Relaxed structures from a DFT study of the asymmetric 70° grain boundary (10 -6 -4 1)/(8 -6 -2 -9) in hcp Ru

They can include metastable forms and reference structures, such as a clean host or a free molecule. Learned potentials proposed many of the starting structures, and made any amorphous part.

A form of the boundary (Ru238), relaxed in r2SCAN:
238
Lattice="9.7382 0 -0.0075 4.1066 10.3436 0.0024 1.6633 -4.0783 32.4647" pbc="T T T"
Ru 3.735 4.325 0.112
Ru 6.362 3.983 0.162
Ru 2.613 1.953 0.431
Ru 9.731 2.291 0.389
Ru 8.617 -0.079 0.688
Ru 5.994 0.259 0.653
Ru 6.36 8.57 0.909
Ru 8.983 8.228 0.952
Ru 5.236 6.194 1.216
Ru 12.351 6.531 1.179
Ru 11.227 4.159 1.509
Ru 8.607 4.5 1.458
Ru 4.861 2.463 1.722
Ru 7.488 2.124 1.783
Ru 3.747 0.104 2.031
Ru 1.122 0.442 1.998
Ru 4.111 8.406 2.278
Ru 11.23 8.75 2.251
Ru 7.491 6.709 2.512
Ru 10.108 6.371 2.559
Ru 6.356 4.326 2.83
Ru 3.731 4.668 2.782
Ru 2.615 2.302 3.135
Ru 9.728 2.655 3.099
Ru 5.988 0.613 3.343
Ru 8.613 0.279 3.391
Ru 8.985 8.586 3.617
Ru 6.369 8.929 3.57
Ru 5.242 6.538 3.867
Ru 12.346 6.877 3.865
Ru 8.6 4.853 4.136
Ru 11.216 4.518 4.205
Ru 4.862 2.822 4.425
Ru 7.472 2.484 4.466
Ru 3.741 0.469 4.73
Ru 1.127 0.794 4.705
Ru 4.127 8.739 4.911
Ru 11.242 9.096 4.94
Ru 10.108 6.724 5.247
Ru 7.493 7.047 5.195
Ru 3.719 5.007 5.439
Ru 6.362 4.68 5.493
Ru 2.58 2.68 5.819
Ru 9.717 3.013 5.756
Ru 8.613 0.664 6.041
Ru 6.025 0.96 6.087
Ru 9.003 8.935 6.238
Ru 6.386 9.285 6.251
Ru 5.251 6.903 6.458
Ru 12.367 7.188 6.545
Ru 8.575 5.199 6.815
Ru 11.18 4.847 6.974
Ru 4.94 3.101 7.073
Ru 7.541 2.786 7.291
Ru 3.622 0.896 7.449
Ru 13.884 9.19 7.427
Ru 10.783 1.256 7.467
Ru 7.15 -0.814 7.64
Ru 10.049 7.19 7.798
Ru 7.411 7.371 7.927
Ru 3.793 5.178 8.004
Ru 6.383 4.935 8.169
Ru 4.723 -0.944 8.665
Ru 2.748 2.948 8.711
Ru 2.091 -0.818 8.909
Ru 5.912 1.404 8.868
Ru 4.939 7.157 8.914
Ru 8.569 1.175 9.164
Ru 10.02 3.262 9.194
Ru 11.985 6.67 9.293
Ru 9.112 5.563 9.424
Ru 13.099 9.033 9.675
Ru 7.219 3.367 10.084
Ru 10.629 8.806 10.131
Ru 3.522 0.698 10.383
Ru 6.763 6.054 10.358
Ru 4.625 3.037 10.641
Ru 7.881 8.327 10.631
Ru 4.193 5.621 10.75
Ru 10.574 0.305 10.945
Ru 11.676 2.674 11.164
Ru 11.228 5.252 11.206
Ru 5.333 8.028 11.198
Ru 7.934 -0.047 11.574
Ru 9.058 2.293 11.686
Ru 12.41 7.546 11.672
Ru 8.673 4.908 11.869
Ru 5.308 -0.452 12.079
Ru 9.8 7.245 12.106
Ru 6.438 1.961 12.269
Ru 6.048 4.507 12.302
Ru 2.716 -0.775 12.615
Ru 3.829 1.589 12.834
Ru 3.399 4.146 12.825
Ru 7.188 6.893 12.755
Ru 9.788 -1.154 13.15
Ru 4.555 6.519 13.229
Ru 10.935 1.202 13.409
Ru 10.522 3.773 13.369
Ru 7.178 -1.56 13.696
Ru 11.655 6.12 13.727
Ru 7.924 3.411 13.894
Ru 8.306 0.832 13.969
Ru 8.692 8.439 14.205
Ru 9.056 5.777 14.283
Ru 5.31 3.046 14.44
Ru 5.69 0.462 14.512
Ru 6.42 5.416 14.81
Ru 6.045 8.048 14.765
Ru 3.065 0.088 15.042
Ru 2.693 2.693 14.985
Ru 3.807 5.042 15.324
Ru 13.161 7.67 15.28
Ru 9.811 2.327 15.53
Ru 10.183 -0.27 15.575
Ru 10.548 7.296 15.821
Ru 10.928 4.67 15.862
Ru 7.563 -0.643 16.113
Ru 7.176 1.974 16.085
Ru 8.308 4.309 16.383
Ru 7.92 6.925 16.355
Ru 4.935 -1.013 16.648
Ru 4.555 1.613 16.606
Ru 5.672 3.955 16.938
Ru 5.3 6.553 16.893
Ru 11.676 1.241 17.144
Ru 2.322 -1.387 17.188
Ru 12.418 6.195 17.427
Ru 12.79 3.59 17.483
Ru 9.438 -1.765 17.703
Ru 9.063 0.867 17.658
Ru 10.173 3.237 18.028
Ru 9.793 5.821 17.957
Ru 6.427 0.506 18.185
Ru 6.791 -2.156 18.263
Ru 7.178 5.451 18.499
Ru 7.56 2.871 18.574
Ru 3.828 0.162 18.741
Ru 8.305 7.842 18.773
Ru 4.961 2.51 19.099
Ru 4.548 5.081 19.059
Ru 10.928 -0.236 19.239
Ru 5.695 7.437 19.318
Ru 12.084 2.137 19.643
Ru 11.654 4.694 19.634
Ru 8.295 -0.61 19.713
Ru 12.767 7.057 19.854
Ru 9.435 1.776 20.166
Ru 9.045 4.322 20.199
Ru 5.683 -0.963 20.362
Ru 10.175 6.735 20.389
Ru 6.811 1.374 20.599
Ru 3.073 -1.263 20.796
Ru 6.425 3.99 20.782
Ru 7.549 6.33 20.894
Ru 10.15 -1.745 21.27
Ru 4.255 1.03 21.262
Ru 3.807 3.609 21.304
Ru 4.909 5.978 21.523
Ru 11.29 0.661 21.718
Ru 7.602 -2.045 21.838
Ru 10.858 3.246 21.827
Ru 8.72 0.229 22.11
Ru 11.961 5.585 22.085
Ru 4.854 -2.523 22.338
Ru 8.264 2.916 22.385
Ru 2.384 -2.75 22.793
Ru 6.371 0.72 23.044
Ru 3.498 -0.387 23.175
Ru 5.463 3.021 23.274
Ru 6.914 5.108 23.304
Ru 10.544 -0.874 23.554
Ru 9.571 4.879 23.601
Ru 13.392 7.101 23.559
Ru 12.736 3.335 23.757
Ru 10.76 7.227 23.803
Ru 9.1 1.348 24.299
Ru 8.072 -1.088 24.541
Ru 11.69 1.105 24.464
Ru 5.434 -0.907 24.67
Ru 8.333 7.096 24.828
Ru 1.599 -2.907 25.041
Ru 4.7 5.027 25.001
Ru 11.861 5.387 25.019
Ru 7.943 3.497 25.177
Ru 10.543 3.182 25.395
Ru 4.303 1.436 25.494
Ru 6.908 1.084 25.653
Ru 3.116 -0.905 25.923
Ru 10.232 -0.62 26.01
Ru 9.097 -3.002 26.217
Ru 6.48 -2.652 26.23
Ru 9.458 5.323 26.381
Ru 6.87 5.618 26.427
Ru 12.903 3.603 26.65
Ru 5.766 3.27 26.712
Ru 11.764 1.275 27.029
Ru 9.121 1.603 26.975
Ru 5.375 -0.441 27.221
Ru 7.99 -0.764 27.274
Ru 4.241 -2.813 27.528
Ru 11.356 -2.456 27.557
Ru 11.742 5.814 27.738
Ru 14.356 5.488 27.763
Ru 10.621 3.461 28.043
Ru 8.011 3.799 28.002
Ru 6.883 1.43 28.332
Ru 4.267 1.765 28.263
Ru 3.137 -0.594 28.604
Ru 10.241 -0.255 28.602
Ru 9.114 -2.646 28.898
Ru 6.498 -2.303 28.851
Ru 9.495 5.67 29.125
Ru 6.87 6.004 29.077
Ru 12.868 3.98 29.333
Ru 5.755 3.627 29.37
Ru 9.127 1.956 29.638
Ru 11.752 1.615 29.686
Ru 5.375 -0.088 29.909
Ru 7.992 -0.426 29.957
Ru 4.253 -2.467 30.217
Ru 11.372 -2.123 30.19
Ru 11.736 6.178 30.437
Ru 14.361 5.841 30.47
Ru 10.622 3.82 30.747
Ru 7.995 4.159 30.686
Ru 6.876 1.783 31.01
Ru 4.257 2.124 30.96
Ru 3.132 -0.248 31.289
Ru 10.247 0.088 31.252
Ru 6.5 -1.946 31.516
Ru 9.123 -2.287 31.559
Ru 2.76 -3.982 31.778
Ru 9.489 6.023 31.815
Ru 12.87 4.329 32.037
Ru 5.752 3.991 32.079
Ru 9.121 2.299 32.307
Ru 11.748 1.958 32.356

A form of the boundary (Ru238), relaxed in r2SCAN:
238
Lattice="9.7382 0 0.0023 4.1066 10.3436 0.0127 1.6212 -4.2614 32.4322" pbc="T T T"
Ru 3.736 4.326 0.108
Ru 6.363 3.984 0.165
Ru 2.614 1.953 0.435
Ru 9.73 2.293 0.394
Ru 8.618 -0.079 0.688
Ru 5.995 0.26 0.655
Ru 8.983 8.229 0.949
Ru 6.36 8.571 0.909
Ru 5.237 6.195 1.21
Ru 12.353 6.53 1.175
Ru 11.225 4.16 1.508
Ru 8.607 4.498 1.466
Ru 4.862 2.464 1.726
Ru 7.487 2.126 1.787
Ru 3.746 0.107 2.033
Ru 1.121 0.441 2
Ru 11.23 8.75 2.247
Ru 4.112 8.406 2.276
Ru 7.49 6.708 2.509
Ru 10.107 6.368 2.556
Ru 6.361 4.326 2.84
Ru 3.733 4.668 2.776
Ru 2.615 2.303 3.136
Ru 9.726 2.657 3.101
Ru 5.988 0.613 3.341
Ru 8.611 0.28 3.39
Ru 8.987 8.586 3.605
Ru 6.368 8.929 3.569
Ru 5.249 6.537 3.858
Ru 12.349 6.875 3.856
Ru 11.213 4.512 4.208
Ru 8.596 4.85 4.163
Ru 4.865 2.821 4.429
Ru 7.474 2.484 4.474
Ru 3.735 0.474 4.727
Ru 1.124 0.805 4.711
Ru 4.125 8.744 4.907
Ru 11.239 9.098 4.936
Ru 10.099 6.72 5.229
Ru 7.487 7.056 5.19
Ru 3.734 5.013 5.411
Ru 6.378 4.677 5.518
Ru 2.58 2.68 5.821
Ru 9.713 3.012 5.796
Ru 8.607 0.669 6.043
Ru 6.006 0.959 6.088
Ru 8.996 8.937 6.221
Ru 6.384 9.283 6.253
Ru 5.25 6.902 6.444
Ru 12.383 7.195 6.519
Ru 11.182 4.864 6.935
Ru 8.595 5.191 6.907
Ru 4.92 3.073 7.096
Ru 7.565 2.805 7.329
Ru 13.875 9.184 7.428
Ru 3.605 0.906 7.477
Ru 10.793 1.227 7.46
Ru 7.153 -0.795 7.627
Ru 10.095 7.203 7.725
Ru 7.402 7.371 7.898
Ru 3.8 5.171 7.953
Ru 6.316 4.917 8.186
Ru 4.714 -0.951 8.647
Ru 2.628 2.983 8.706
Ru 2.074 -0.839 8.904
Ru 5.912 1.372 8.857
Ru 9.797 3.51 8.88
Ru 4.957 7.137 8.906
Ru 8.594 1.163 9.152
Ru 12.026 6.63 9.259
Ru 9.304 6.171 9.75
Ru 13.07 8.986 9.661
Ru 7.228 3.297 10.065
Ru 10.588 8.645 10.078
Ru 6.793 5.975 10.326
Ru 3.527 0.634 10.374
Ru 4.595 2.984 10.625
Ru 7.856 8.262 10.59
Ru 4.161 5.541 10.704
Ru 10.572 0.23 10.944
Ru 11.684 2.619 11.171
Ru 11.242 5.143 11.167
Ru 5.33 7.94 11.198
Ru 7.903 -0.141 11.556
Ru 9.047 2.193 11.686
Ru 12.407 7.478 11.658
Ru 8.684 4.781 11.82
Ru 5.298 -0.531 12.065
Ru 9.795 7.123 12.13
Ru 6.423 1.872 12.232
Ru 6.058 4.425 12.271
Ru 2.706 -0.858 12.611
Ru 7.189 6.807 12.737
Ru 3.812 1.515 12.81
Ru 3.421 4.068 12.829
Ru 9.778 -1.23 13.133
Ru 4.553 6.433 13.206
Ru 10.927 1.118 13.397
Ru 10.524 3.682 13.355
Ru 7.179 -1.635 13.686
Ru 11.657 6.044 13.712
Ru 8.3 0.765 13.948
Ru 7.912 3.328 13.886
Ru 8.683 8.36 14.19
Ru 9.05 5.691 14.259
Ru 5.301 2.971 14.422
Ru 5.687 0.38 14.491
Ru 6.04 7.968 14.747
Ru 6.419 5.331 14.784
Ru 3.062 0.019 15.035
Ru 2.69 2.614 14.969
Ru 3.805 4.961 15.311
Ru 13.158 7.586 15.267
Ru 9.801 2.251 15.517
Ru 10.178 -0.356 15.562
Ru 10.922 4.589 15.844
Ru 10.541 7.208 15.808
Ru 7.556 -0.727 16.101
Ru 7.175 1.891 16.061
Ru 7.918 6.846 16.335
Ru 8.298 4.228 16.375
Ru 4.933 -1.089 16.629
Ru 4.552 1.53 16.593
Ru 5.672 3.868 16.92
Ru 5.296 6.475 16.875
Ru 11.668 1.158 17.126
Ru 2.316 -1.467 17.17
Ru 12.412 6.1 17.401
Ru 12.784 3.505 17.468
Ru 9.434 -1.849 17.689
Ru 9.055 0.788 17.652
Ru 9.787 5.739 17.945
Ru 10.173 3.148 18.014
Ru 6.791 -2.241 18.247
Ru 6.424 0.428 18.177
Ru 7.174 5.354 18.488
Ru 7.561 2.791 18.551
Ru 3.817 0.075 18.725
Ru 8.294 7.754 18.751
Ru 4.547 5.001 19.04
Ru 4.95 2.437 19.081
Ru 10.921 -0.314 19.23
Ru 5.695 7.349 19.303
Ru 12.053 2.051 19.608
Ru 11.662 4.604 19.627
Ru 8.285 -0.688 19.7
Ru 12.768 6.977 19.825
Ru 9.415 1.694 20.165
Ru 9.051 4.247 20.205
Ru 5.678 -1.004 20.307
Ru 10.176 6.65 20.371
Ru 6.789 1.338 20.617
Ru 3.067 -1.359 20.779
Ru 6.427 3.926 20.75
Ru 7.57 6.26 20.88
Ru 10.144 -1.821 21.239
Ru 4.232 0.976 21.269
Ru 3.79 3.5 21.265
Ru 4.901 5.889 21.492
Ru 11.313 0.577 21.733
Ru 7.617 -2.143 21.847
Ru 10.879 3.135 21.811
Ru 8.681 0.144 22.111
Ru 11.947 5.485 22.062
Ru 4.885 -2.526 22.358
Ru 8.245 2.822 22.371
Ru 6.169 -0.052 22.687
Ru 2.404 -2.867 22.776
Ru 3.448 -0.512 23.178
Ru 6.879 4.956 23.285
Ru 10.517 -1.018 23.53
Ru 13.4 6.958 23.533
Ru 5.676 2.609 23.557
Ru 9.561 4.747 23.579
Ru 12.846 3.136 23.731
Ru 10.76 7.07 23.789
Ru 9.158 1.202 24.25
Ru 8.071 -1.252 24.538
Ru 11.674 0.948 24.484
Ru 5.379 -1.084 24.711
Ru 8.321 6.914 24.81
Ru 1.598 -3.065 25.009
Ru 4.68 4.892 24.977
Ru 11.869 5.212 24.96
Ru 7.909 3.314 25.108
Ru 10.553 3.046 25.341
Ru 6.879 0.928 25.53
Ru 4.291 1.255 25.501
Ru 3.091 -1.076 25.918
Ru 10.223 -0.783 25.992
Ru 9.089 -3.164 26.183
Ru 6.477 -2.818 26.216
Ru 9.467 5.16 26.349
Ru 6.867 5.45 26.393
Ru 5.76 3.107 26.64
Ru 12.893 3.439 26.615
Ru 9.095 1.442 26.919
Ru 11.739 1.106 27.025
Ru 7.987 -0.937 27.247
Ru 5.375 -0.601 27.208
Ru 4.234 -2.979 27.501
Ru 11.349 -2.625 27.53
Ru 14.35 5.314 27.725
Ru 11.738 5.645 27.709
Ru 10.608 3.298 28.008
Ru 8 3.635 27.963
Ru 4.261 1.607 28.229
Ru 6.877 1.269 28.273
Ru 3.124 -0.756 28.581
Ru 10.225 -0.418 28.578
Ru 6.487 -2.467 28.831
Ru 9.105 -2.81 28.867
Ru 6.863 5.839 29.046
Ru 9.486 5.506 29.095
Ru 5.747 3.462 29.336
Ru 12.858 3.816 29.301
Ru 9.112 1.793 29.597
Ru 11.74 1.451 29.66
Ru 7.983 -0.589 29.928
Ru 5.367 -0.249 29.88
Ru 4.244 -2.631 30.19
Ru 11.362 -2.287 30.161
Ru 14.352 5.678 30.436
Ru 11.727 6.012 30.404
Ru 7.987 3.993 30.649
Ru 10.611 3.655 30.711
Ru 4.249 1.959 30.929
Ru 6.867 1.621 30.971
Ru 10.237 -0.077 31.226
Ru 3.121 -0.411 31.261
Ru 9.114 -2.452 31.528
Ru 6.491 -2.11 31.488
Ru 2.75 -4.146 31.736
Ru 9.479 5.859 31.782
Ru 5.744 3.826 32.043
Ru 12.86 4.166 32.002
Ru 11.738 1.793 32.328
Ru 9.111 2.135 32.271

A form of the boundary (Ru238), relaxed in r2SCAN:
238
Lattice="9.7382 0 0 4.1066 10.3436 -0.0021 1.6194 -4.2468 32.4587" pbc="T T T"
Ru 3.735 4.325 0.111
Ru 6.363 3.985 0.161
Ru 2.612 1.953 0.43
Ru 9.729 2.293 0.391
Ru 5.995 0.258 0.648
Ru 8.616 -0.079 0.686
Ru 8.982 8.23 0.947
Ru 6.36 8.57 0.91
Ru 5.236 6.196 1.212
Ru 12.354 6.531 1.178
Ru 11.224 4.162 1.511
Ru 8.609 4.501 1.462
Ru 4.859 2.464 1.72
Ru 7.488 2.123 1.787
Ru 3.748 0.105 2.031
Ru 1.12 0.442 1.996
Ru 11.23 8.748 2.249
Ru 4.112 8.404 2.277
Ru 7.491 6.709 2.513
Ru 10.107 6.369 2.556
Ru 6.36 4.33 2.832
Ru 3.733 4.67 2.778
Ru 2.613 2.307 3.134
Ru 9.728 2.659 3.105
Ru 8.611 0.275 3.388
Ru 5.985 0.615 3.357
Ru 8.988 8.583 3.612
Ru 6.37 8.927 3.574
Ru 5.253 6.531 3.874
Ru 12.352 6.87 3.862
Ru 11.216 4.517 4.212
Ru 8.6 4.856 4.159
Ru 7.473 2.493 4.442
Ru 4.863 2.827 4.417
Ru 3.723 0.482 4.724
Ru 1.123 0.801 4.699
Ru 4.128 8.732 4.906
Ru 11.248 9.083 4.935
Ru 10.103 6.72 5.236
Ru 7.492 7.054 5.199
Ru 3.745 4.992 5.449
Ru 6.385 4.679 5.509
Ru 2.555 2.684 5.807
Ru 9.699 3.011 5.78
Ru 8.596 0.662 6.015
Ru 6.009 0.975 6.019
Ru 9.008 8.956 6.209
Ru 6.367 9.292 6.256
Ru 5.267 6.905 6.458
Ru 12.38 7.184 6.531
Ru 8.586 5.185 6.92
Ru 11.174 4.854 6.996
Ru 4.938 3.046 7.063
Ru 10.767 1.247 7.448
Ru 7.613 2.736 7.403
Ru 13.85 9.191 7.417
Ru 3.585 0.919 7.474
Ru 7.131 -0.688 7.688
Ru 10.09 7.252 7.723
Ru 7.402 7.358 7.936
Ru 3.812 5.135 7.985
Ru 6.351 4.854 8.187
Ru 4.665 -0.883 8.615
Ru 2.673 2.965 8.712
Ru 2.025 -0.849 8.918
Ru 4.94 7.118 8.91
Ru 8.734 1.2 9.24
Ru 9.92 3.575 9.206
Ru 12.008 6.594 9.257
Ru 9.305 6.188 9.729
Ru 13.091 8.98 9.659
Ru 6.135 0.889 9.823
Ru 7.229 3.255 10.021
Ru 10.588 8.589 10.06
Ru 6.767 5.965 10.328
Ru 3.456 0.6 10.415
Ru 7.859 8.248 10.568
Ru 4.564 2.95 10.653
Ru 4.159 5.547 10.731
Ru 10.558 0.201 10.989
Ru 11.673 2.6 11.171
Ru 11.241 5.141 11.186
Ru 5.325 7.93 11.207
Ru 7.88 -0.144 11.549
Ru 9.055 2.18 11.73
Ru 12.398 7.479 11.659
Ru 8.673 4.725 11.762
Ru 5.301 -0.513 12.023
Ru 9.776 7.123 12.138
Ru 6.422 1.869 12.284
Ru 6.049 4.425 12.292
Ru 2.716 -0.882 12.62
Ru 7.187 6.789 12.74
Ru 3.808 1.493 12.849
Ru 3.415 4.041 12.819
Ru 9.791 -1.258 13.157
Ru 4.545 6.424 13.222
Ru 10.927 1.104 13.415
Ru 10.526 3.675 13.367
Ru 7.174 -1.644 13.693
Ru 11.652 6.038 13.718
Ru 7.915 3.324 13.902
Ru 8.298 0.744 13.952
Ru 8.674 8.326 14.213
Ru 9.049 5.683 14.256
Ru 5.296 2.967 14.447
Ru 5.673 0.371 14.486
Ru 6.416 5.322 14.793
Ru 6.037 7.958 14.758
Ru 3.058 -0.003 15.047
Ru 2.682 2.603 14.985
Ru 3.797 4.948 15.319
Ru 13.149 7.574 15.276
Ru 9.796 2.236 15.529
Ru 10.173 -0.368 15.577
Ru 10.533 7.201 15.813
Ru 10.913 4.581 15.854
Ru 7.546 -0.744 16.114
Ru 7.171 1.877 16.07
Ru 7.918 6.834 16.343
Ru 8.293 4.214 16.388
Ru 4.931 -1.111 16.645
Ru 4.551 1.509 16.604
Ru 5.668 3.855 16.928
Ru 5.291 6.458 16.88
Ru 11.667 1.142 17.139
Ru 2.315 -1.484 17.182
Ru 12.406 6.093 17.411
Ru 12.782 3.488 17.472
Ru 9.427 -1.868 17.699
Ru 9.048 0.768 17.664
Ru 10.168 3.123 18.011
Ru 9.791 5.719 17.972
Ru 6.79 -2.236 18.244
Ru 6.415 0.407 18.202
Ru 7.166 5.346 18.506
Ru 7.549 2.766 18.556
Ru 3.812 0.052 18.74
Ru 8.291 7.734 18.765
Ru 4.538 4.986 19.042
Ru 4.938 2.415 19.091
Ru 10.919 -0.334 19.236
Ru 5.673 7.348 19.301
Ru 12.049 2.049 19.638
Ru 11.656 4.597 19.609
Ru 8.278 -0.699 19.717
Ru 12.748 6.972 19.837
Ru 9.415 1.666 20.166
Ru 9.042 4.221 20.174
Ru 5.689 -1.033 20.32
Ru 10.163 6.603 20.435
Ru 6.791 1.365 20.696
Ru 6.41 3.91 20.728
Ru 3.067 -1.389 20.799
Ru 7.585 6.234 20.909
Ru 10.139 -1.84 21.251
Ru 4.224 0.949 21.271
Ru 3.791 3.49 21.287
Ru 4.906 5.889 21.469
Ru 11.305 0.544 21.727
Ru 10.9 3.14 21.805
Ru 7.605 -2.158 21.889
Ru 12.008 5.49 22.043
Ru 8.697 0.125 22.129
Ru 4.876 -2.499 22.398
Ru 8.235 2.836 22.437
Ru 9.33 5.201 22.635
Ru 6.159 -0.098 22.729
Ru 2.373 -2.89 22.799
Ru 3.456 -0.504 23.201
Ru 6.73 4.89 23.218
Ru 5.544 2.515 23.252
Ru 10.524 -1.028 23.547
Ru 13.439 6.939 23.54
Ru 12.791 3.125 23.746
Ru 10.799 6.973 23.843
Ru 9.113 1.237 24.271
Ru 8.062 -1.268 24.522
Ru 11.652 0.955 24.473
Ru 5.374 -1.162 24.734
Ru 8.333 6.778 24.77
Ru 1.615 -3.101 25.041
Ru 4.697 4.843 25.01
Ru 11.879 5.171 24.984
Ru 7.851 3.354 25.055
Ru 10.527 3.044 25.395
Ru 6.878 0.905 25.538
Ru 4.291 1.236 25.462
Ru 3.084 -1.094 25.927
Ru 10.198 -0.815 26
Ru 9.097 -3.201 26.202
Ru 6.457 -2.866 26.249
Ru 9.456 5.115 26.439
Ru 6.868 5.428 26.443
Ru 5.765 3.079 26.678
Ru 12.91 3.406 26.651
Ru 9.08 1.411 26.949
Ru 11.719 1.098 27.008
Ru 5.362 -0.63 27.221
Ru 7.972 -0.964 27.258
Ru 4.217 -2.993 27.523
Ru 11.336 -2.642 27.551
Ru 11.741 5.608 27.734
Ru 14.341 5.289 27.759
Ru 10.601 3.263 28.04
Ru 7.991 3.597 28.016
Ru 4.248 1.573 28.246
Ru 6.865 1.234 28.298
Ru 3.112 -0.78 28.596
Ru 10.211 -0.441 28.584
Ru 6.476 -2.493 28.846
Ru 9.094 -2.837 28.884
Ru 9.48 5.475 29.101
Ru 6.853 5.815 29.069
Ru 12.852 3.783 29.324
Ru 5.736 3.431 29.353
Ru 9.104 1.76 29.626
Ru 11.731 1.42 29.68
Ru 7.974 -0.619 29.945
Ru 5.357 -0.279 29.901
Ru 4.234 -2.658 30.208
Ru 11.352 -2.314 30.181
Ru 11.716 5.985 30.426
Ru 14.344 5.648 30.462
Ru 10.605 3.626 30.737
Ru 7.976 3.967 30.671
Ru 4.24 1.929 30.947
Ru 6.855 1.589 30.996
Ru 10.228 -0.106 31.246
Ru 3.11 -0.441 31.28
Ru 9.104 -2.48 31.548
Ru 6.483 -2.139 31.511
Ru 9.47 5.833 31.809
Ru 6.848 6.169 31.772
Ru 12.852 4.137 32.028
Ru 5.735 3.797 32.067
Ru 11.729 1.765 32.347
Ru 9.101 2.105 32.296
